Relaxed structures from a DFT study of these cases:
- tricarbonyl(trimethylenemethane)ruthenium adsorbed on a full inhibitor layer of butanoic acid (bound by nPrCOOH + OH* → C4H7O2* + H2O; 0.7 per nm²) on methylated amorphous SiO2 (a model of SiOCH), with 2.8 Si-CH3 and 1.4 OH per nm²
- the reaction Ru(tmm)(CO)3 → Ru(tmm)(CO)2* + CO (Ru(tmm)(CO)3 = tricarbonyl(trimethylenemethane)ruthenium) at a full inhibitor layer of butanoic acid (bound by nPrCOOH + OH* → C4H7O2* + H2O; 0.7 per nm²) on methylated amorphous SiO2 (a model of SiOCH), with 2.8 Si-CH3 and 1.4 OH per nm²
- the reaction [C4H7O2]* + Ru(tmm)(CO)3 → [C4H7O2]Ru(tmm)(CO)2* + CO (Ru(tmm)(CO)3 = tricarbonyl(trimethylenemethane)ruthenium) at a full inhibitor layer of butanoic acid (bound by nPrCOOH + OH* → C4H7O2* + H2O; 0.7 per nm²) on methylated amorphous SiO2 (a model of SiOCH), with 2.8 Si-CH3 and 1.4 OH per nm²
- the reaction O-H* + Ru(tmm)(CO)3 → O-Ru(CO)3(tmm·H)* (Ru(tmm)(CO)3 = tricarbonyl(trimethylenemethane)ruthenium) at a full inhibitor layer of butanoic acid (bound by nPrCOOH + OH* → C4H7O2* + H2O; 0.7 per nm²) on methylated amorphous SiO2 (a model of SiOCH), with 2.8 Si-CH3 and 1.4 OH per nm²

They can include metastable forms and reference structures, such as a clean host or a free molecule. Learned potentials proposed many of the starting structures, and made any amorphous part.

A slab (C14H32O59RuSi29), relaxed in r2SCAN+rVV10 with the first 34 atoms held:
135
Lattice="12.0481 0 0 -0.1842 12.0409 0 0 0 30" pbc="T T F"
H 6.495 8.504 6
H 1.397 2.37 6.221
H 5.891 4.253 6.189
H 11.44 11.547 6.235
O 0.269 11.591 6.618
O 0.771 2.226 6.933
O 8.161 3.645 7.092
H 10.633 4.226 7.212
Si 6.606 3.958 7.436
Si 6.571 8.685 7.449
Si 0.771 0.764 7.654
O 7.192 10.182 7.744
H 2.94 4.14 7.884
Si 9.444 3.98 8.027
O 5.941 2.668 8.148
O 7.549 7.546 8.092
O 5.076 8.57 8.086
O 2.237 0.405 8.21
O 6.488 5.182 8.481
O 9.145 0.083 8.704
O 11.695 0.874 8.784
O 9.067 5.368 8.81
O 3.884 10.753 8.875
O 9.703 2.679 8.951
Si 7.654 6.183 8.968
Si 7.948 10.878 9.001
Si 3.326 0.06 9.346
Si 10.2 1.178 9.301
Si 4.285 9.267 9.312
O 8.806 9.659 9.647
O 2.968 8.441 9.835
O 6.863 11.426 10.101
O 5.329 9.28 10.562
O 2.308 11.819 10.685
Si 3.019 4.293 9.33
O 3.019 5.889 9.458
O 4.473 1.163 9.658
Si 5.365 2.511 9.667
O 4.387 3.744 9.991
O 1.809 3.589 10.153
O 7.299 6.455 10.515
Si 2.859 7.019 10.568
O 6.536 2.617 10.803
O 10.32 1.09 10.904
Si 9.191 9.476 11.22
O 1.412 6.788 11.266
O 11.717 3.272 11.521
O 10.66 10.016 11.536
O 4.14 7.026 11.575
Si 1.29 3.304 11.662
O 9.012 7.957 11.712
Si 7.082 11.467 11.717
Si 10.457 2.348 11.91
O 9.026 3.159 11.867
Si 4.973 8.395 11.918
Si 7.567 2.408 12.036
Si 7.671 7.079 11.95
Si 1.992 0.271 12.138
O 7.934 0.844 12.07
O 8.153 10.339 12.098
O 1.931 1.911 12.223
O 0.308 11.782 12.313
O 6.41 7.955 12.517
O 1.666 4.569 12.64
Si 1.148 6.12 12.721
O 5.851 11.282 12.747
Si 11.409 10.607 12.842
O 3.992 9.23 12.884
O 8.001 5.949 13.03
O 2.757 11.585 13.224
O 11.677 6.164 13.293
O 10.76 1.844 13.406
O 0.178 9.336 13.415
O 7.045 2.768 13.528
H 9.174 3.88 13.744
O 1.911 7.159 13.726
O 10.36 11.283 13.91
Si 3.352 10.269 13.958
Si 1.131 8.448 14.376
Si 5.946 11.264 14.414
Si 10.274 0.746 14.481
O 9.129 4.258 14.632
Si 8.476 5.76 14.58
H 7.055 9.14 14.712
H 8.264 10.415 14.736
O 8.748 1.058 14.848
O 6.201 0.747 14.933
Si 7.338 1.9 14.916
Si 11.289 6.379 14.893
O 9.719 6.767 14.945
O 2.276 9.457 14.875
O 4.517 10.723 14.957
H 2.669 2.155 15.087
C 7.26 10.155 15.057
O 0.973 0.113 15.197
H 11.74 4.011 15.202
H 6.185 5.536 15.401
O 0.097 7.728 15.435
C 7.075 6.083 15.716
H 6.838 7.149 15.692
C 11.847 4.896 15.833
O 11.108 1.054 15.879
C 0.386 0.806 15.996
H 4.159 2.31 16.002
C 3.074 2.392 16.073
H 0.849 5.006 16.112
H 7.222 10.16 16.149
H 2.824 3.431 16.304
H 10.849 10.414 16.408
C 7.184 2.81 16.498
H 6.296 3.442 16.52
H 8.056 3.415 16.729
H 11.269 4.728 16.741
H 7.312 5.823 16.747
H 2.88 0.43 16.944
H 1.271 10.397 16.892
C 2.53 1.447 17.138
C 1.008 1.444 17.198
H 7.067 2.056 17.281
H 0.598 2.452 17.305
C 10.685 10.025 17.407
Ru 11.806 8.109 17.716
H 9.661 10.018 17.759
C 1.027 9.967 17.855
C 10.329 6.982 17.971
H 0.639 0.877 18.061
H 2.915 1.735 18.119
O 9.413 6.339 18.256
C 1.03 6.872 18.349
C 11.747 10.069 18.358
H 1.845 9.88 18.561
O 1.794 6.149 18.818
C 11.512 9.235 19.517
H 10.506 9.179 19.918
H 0.258 9.134 20.246

A slab (C8H26O57Si29), relaxed in r2SCAN+rVV10 with the first 34 atoms held:
120
Lattice="12.0481 0 0 -0.1842 12.0409 0 0 0 25" pbc="T T F"
H 6.495 8.504 6
H 1.397 2.37 6.221
H 5.891 4.253 6.189
H 11.44 11.547 6.235
O 0.269 11.591 6.618
O 0.771 2.226 6.933
O 8.161 3.645 7.092
H 10.633 4.226 7.212
Si 6.606 3.958 7.436
Si 6.571 8.685 7.449
Si 0.771 0.764 7.654
O 7.192 10.182 7.744
H 2.94 4.14 7.884
Si 9.444 3.98 8.027
O 5.941 2.668 8.148
O 7.549 7.546 8.092
O 5.076 8.57 8.086
O 2.237 0.405 8.21
O 6.488 5.182 8.481
O 9.145 0.083 8.704
O 11.695 0.874 8.784
O 9.067 5.368 8.81
O 3.884 10.753 8.875
O 9.703 2.679 8.951
Si 7.654 6.183 8.968
Si 7.948 10.878 9.001
Si 3.326 0.06 9.347
Si 10.2 1.178 9.301
Si 4.285 9.267 9.312
O 8.806 9.659 9.647
O 2.968 8.441 9.835
O 6.863 11.426 10.101
O 5.329 9.28 10.562
O 2.308 11.819 10.685
Si 3.016 4.299 9.33
O 3.011 5.893 9.471
O 4.471 1.164 9.661
Si 5.366 2.514 9.669
O 4.385 3.747 9.989
O 1.804 3.594 10.147
O 7.307 6.46 10.517
Si 2.847 7.025 10.581
O 6.528 2.618 10.817
O 10.325 1.09 10.902
Si 9.2 9.48 11.214
O 1.403 6.793 11.287
O 11.724 3.271 11.531
O 10.677 10.028 11.486
O 4.132 7.034 11.585
Si 1.297 3.317 11.663
O 9.019 7.966 11.718
Si 7.093 11.468 11.716
O 9.03 3.166 11.849
Si 10.458 2.35 11.907
Si 4.97 8.401 11.918
Si 7.577 2.41 12.039
Si 7.675 7.088 11.953
Si 2.003 0.295 12.131
O 7.942 0.846 12.068
O 8.174 10.35 12.098
O 1.959 1.929 12.214
O 0.312 11.834 12.334
O 6.409 7.962 12.516
O 1.686 4.576 12.639
O 5.864 11.274 12.747
Si 1.156 6.122 12.751
Si 11.433 10.606 12.789
O 3.982 9.254 12.869
O 8.005 5.962 13.038
O 0.271 9.36 13.3
O 2.732 11.617 13.261
O 10.736 1.834 13.397
O 11.698 6.124 13.359
O 7.085 2.754 13.546
O 1.932 7.173 13.736
H 9.222 3.89 13.758
O 10.402 11.251 13.886
Si 3.356 10.283 13.957
Si 1.136 8.475 14.351
Si 5.97 11.245 14.414
Si 10.311 0.71 14.471
O 9.158 4.276 14.641
Si 8.5 5.774 14.582
H 7.082 9.118 14.671
H 8.284 10.398 14.775
O 6.238 0.726 14.938
O 8.794 1.032 14.883
Si 7.381 1.872 14.926
Si 11.304 6.476 14.942
O 2.27 9.494 14.88
O 9.714 6.803 14.959
O 4.527 10.727 14.951
C 7.271 10.122 15.053
H 6.226 5.478 15.438
O 0.068 7.845 15.387
O 11.365 1.006 15.705
H 11.45 4.153 15.743
C 7.098 6.063 15.731
H 6.822 7.119 15.697
H 1.883 0.78 15.919
H 0.884 5.07 16.079
C 11.84 5.119 16.062
H 7.21 10.096 16.144
C 7.213 2.779 16.509
H 6.291 3.36 16.543
H 8.056 3.431 16.72
H 1.784 11.262 16.724
C 11.448 0.241 16.827
H 7.352 5.822 16.764
C 1.908 0.298 16.9
H 4.046 0.518 17.125
H 11.505 5.311 17.084
O 10.461 11.419 17.068
H 7.153 2.02 17.294
C 0.601 0.611 17.644
C 3.134 0.765 17.671
H 0.555 1.686 17.846
H 3.112 1.848 17.821
H 0.552 0.073 18.59
H 3.189 0.292 18.654

A slab (C15H32O60RuSi29), relaxed in r2SCAN+rVV10 with the first 34 atoms held:
137
Lattice="12.0481 0 0 -0.1842 12.0409 0 0 0 30" pbc="T T F"
H 6.495 8.504 6
H 1.397 2.37 6.221
H 5.891 4.253 6.189
H 11.44 11.547 6.235
O 0.269 11.591 6.618
O 0.771 2.226 6.933
O 8.161 3.645 7.092
H 10.633 4.226 7.212
Si 6.606 3.958 7.436
Si 6.571 8.685 7.449
Si 0.771 0.764 7.654
O 7.192 10.182 7.744
H 2.94 4.14 7.884
Si 9.444 3.98 8.027
O 5.941 2.668 8.148
O 7.549 7.546 8.092
O 5.076 8.57 8.086
O 2.237 0.405 8.21
O 6.488 5.182 8.481
O 9.145 0.083 8.704
O 11.695 0.874 8.784
O 9.067 5.368 8.81
O 3.884 10.753 8.875
O 9.703 2.679 8.951
Si 7.654 6.183 8.968
Si 7.948 10.878 9.001
Si 3.326 0.06 9.346
Si 10.2 1.178 9.301
Si 4.285 9.267 9.312
O 8.806 9.659 9.647
O 2.968 8.441 9.835
O 6.863 11.426 10.101
O 5.329 9.28 10.562
O 2.308 11.819 10.685
Si 3.02 4.299 9.329
O 3.019 5.893 9.467
O 4.472 1.163 9.66
Si 5.367 2.512 9.671
O 4.387 3.745 9.99
O 1.805 3.596 10.144
O 7.304 6.458 10.516
Si 2.848 7.023 10.579
O 6.528 2.61 10.822
O 10.328 1.094 10.901
Si 9.192 9.476 11.217
O 1.405 6.789 11.282
O 11.726 3.279 11.531
O 10.665 10.031 11.497
O 4.129 7.036 11.586
Si 1.3 3.322 11.66
O 9.013 7.962 11.72
Si 7.092 11.471 11.716
O 9.028 3.17 11.844
Si 10.458 2.359 11.9
Si 4.967 8.402 11.919
Si 7.58 2.406 12.042
Si 7.669 7.082 11.955
Si 1.997 0.297 12.128
O 7.954 0.842 12.069
O 8.163 10.344 12.102
O 1.954 1.93 12.211
O 0.304 11.836 12.33
O 6.406 7.961 12.515
O 1.699 4.575 12.636
O 5.859 11.291 12.744
Si 1.165 6.121 12.75
Si 11.436 10.604 12.793
O 3.985 9.258 12.872
O 7.987 5.953 13.039
O 0.277 9.361 13.297
O 2.723 11.62 13.258
O 10.732 1.839 13.391
O 11.709 6.111 13.356
O 7.095 2.742 13.553
O 1.937 7.182 13.725
H 9.224 3.897 13.758
O 10.416 11.253 13.907
Si 3.35 10.288 13.955
Si 1.138 8.474 14.354
Si 5.963 11.246 14.41
Si 10.317 0.717 14.464
O 9.15 4.275 14.644
Si 8.496 5.776 14.582
H 7.113 9.122 14.563
O 8.812 1.033 14.912
Si 7.391 1.874 14.941
Si 11.305 6.474 14.934
O 9.718 6.809 14.917
O 2.267 9.501 14.88
H 8.266 10.415 14.876
O 4.517 10.744 14.946
O 6.26 0.717 14.952
C 7.241 10.093 15.042
O 0.063 7.845 15.378
H 6.235 5.51 15.495
O 11.391 1.044 15.686
H 6.857 7.148 15.713
H 2.02 0.84 15.781
H 11.451 4.156 15.752
C 7.122 6.09 15.755
H 0.878 5.09 16.097
C 11.833 5.126 16.068
H 7.077 9.967 16.115
C 7.212 2.788 16.517
H 6.284 3.359 16.541
H 8.045 3.451 16.728
H 1.895 11.357 16.663
C 11.61 0.34 16.798
C 2.052 0.403 16.783
H 7.399 5.87 16.787
C 3.742 7.449 16.762
H 9.117 8.825 16.765
H 4.193 0.613 16.957
H 11.49 5.323 17.087
O 4.487 8.225 17.095
O 10.684 11.452 17.087
H 7.153 2.037 17.309
C 0.769 0.791 17.541
C 3.296 0.873 17.52
H 0.724 1.88 17.636
H 10.087 7.519 17.62
H 3.282 1.957 17.659
C 9.557 8.46 17.685
H 7.973 10.58 18.161
H 0.765 0.344 18.533
H 3.366 0.409 18.506
O 1.404 8.861 18.479
C 0.364 9.351 18.579
Ru 10.681 10.05 18.808
C 9.011 8.842 18.943
C 8.448 10.148 19.035
H 10.393 7.555 20.029
H 8.103 10.504 19.997
C 9.858 8.496 20.062
C 11.118 11.226 20.206
H 9.564 8.824 21.052
O 11.346 11.867 21.138

A slab (C14H32O59RuSi29), relaxed in r2SCAN+rVV10 with the first 34 atoms held:
135
Lattice="12.0481 0 0 -0.1842 12.0409 0 0 0 30" pbc="T T F"
H 6.495 8.504 6
H 1.397 2.37 6.221
H 5.891 4.253 6.189
H 11.44 11.547 6.235
O 0.269 11.591 6.618
O 0.771 2.226 6.933
O 8.161 3.645 7.092
H 10.633 4.226 7.212
Si 6.606 3.958 7.436
Si 6.571 8.685 7.449
Si 0.771 0.764 7.654
O 7.192 10.182 7.744
H 2.94 4.14 7.884
Si 9.444 3.98 8.027
O 5.941 2.668 8.148
O 7.549 7.546 8.092
O 5.076 8.57 8.086
O 2.237 0.405 8.21
O 6.488 5.182 8.481
O 9.145 0.083 8.704
O 11.695 0.874 8.784
O 9.067 5.368 8.81
O 3.884 10.753 8.875
O 9.703 2.679 8.951
Si 7.654 6.183 8.968
Si 7.948 10.878 9.001
Si 3.326 0.06 9.346
Si 10.2 1.178 9.301
Si 4.285 9.267 9.312
O 8.806 9.659 9.647
O 2.968 8.441 9.835
O 6.863 11.426 10.101
O 5.329 9.28 10.562
O 2.308 11.819 10.685
Si 3.019 4.299 9.33
O 3.015 5.893 9.469
O 4.471 1.164 9.66
Si 5.367 2.513 9.671
O 4.387 3.746 9.99
O 1.806 3.595 10.146
O 7.303 6.46 10.516
Si 2.849 7.024 10.581
O 6.527 2.61 10.822
O 10.328 1.094 10.901
Si 9.193 9.476 11.217
O 1.407 6.79 11.288
O 11.726 3.278 11.531
O 10.667 10.031 11.495
O 4.132 7.035 11.585
Si 1.3 3.321 11.662
O 9.013 7.962 11.72
Si 7.092 11.471 11.715
O 9.028 3.17 11.842
Si 10.457 2.359 11.9
Si 4.967 8.403 11.919
Si 7.58 2.407 12.042
Si 7.668 7.083 11.954
Si 2 0.295 12.13
O 7.953 0.843 12.07
O 8.165 10.345 12.101
O 1.956 1.929 12.212
O 0.307 11.835 12.332
O 6.406 7.964 12.515
O 1.697 4.574 12.638
O 5.859 11.289 12.742
Si 1.164 6.121 12.754
Si 11.437 10.603 12.792
O 3.982 9.258 12.869
O 7.982 5.952 13.038
O 0.277 9.359 13.295
O 2.727 11.619 13.259
O 10.729 1.839 13.391
O 11.706 6.112 13.356
O 7.097 2.743 13.553
O 1.936 7.175 13.737
H 9.221 3.901 13.761
O 10.416 11.252 13.904
Si 3.351 10.285 13.957
Si 1.137 8.475 14.356
Si 5.965 11.246 14.408
Si 10.317 0.716 14.463
O 9.144 4.279 14.646
Si 8.489 5.78 14.581
H 7.103 9.119 14.594
H 8.273 10.413 14.831
O 6.258 0.718 14.948
O 8.812 1.031 14.912
Si 7.391 1.873 14.94
Si 11.297 6.479 14.931
O 9.71 6.814 14.911
O 2.266 9.5 14.881
O 4.522 10.738 14.946
C 7.252 10.104 15.038
O 0.057 7.847 15.377
H 6.233 5.499 15.5
O 11.391 1.043 15.684
H 6.839 7.143 15.716
H 2.015 0.861 15.752
H 11.423 4.164 15.759
C 7.115 6.087 15.756
H 0.858 5.082 16.1
C 11.814 5.131 16.071
H 7.123 10.013 16.12
C 7.214 2.783 16.518
H 6.29 3.362 16.543
H 1.925 11.379 16.631
H 8.052 3.439 16.733
C 11.624 0.331 16.789
C 2.066 0.423 16.753
H 7.399 5.869 16.786
H 9.108 8.857 16.779
H 4.206 0.659 16.905
H 11.473 5.335 17.089
O 10.709 11.435 17.078
H 7.147 2.03 17.308
C 0.785 0.787 17.527
C 3.312 0.912 17.476
H 0.727 1.874 17.638
H 3.288 1.996 17.61
H 10.059 7.521 17.608
C 9.552 8.474 17.689
H 8.022 10.627 18.21
O 1.414 8.781 18.389
H 0.793 0.325 18.512
H 3.397 0.453 18.463
C 0.392 9.298 18.527
Ru 10.728 10.033 18.803
C 9.035 8.859 18.959
C 8.503 10.176 19.072
H 10.414 7.537 20.009
H 8.181 10.531 20.042
C 9.898 8.489 20.059
C 11.227 11.176 20.208
H 9.63 8.814 21.057
O 11.496 11.787 21.149
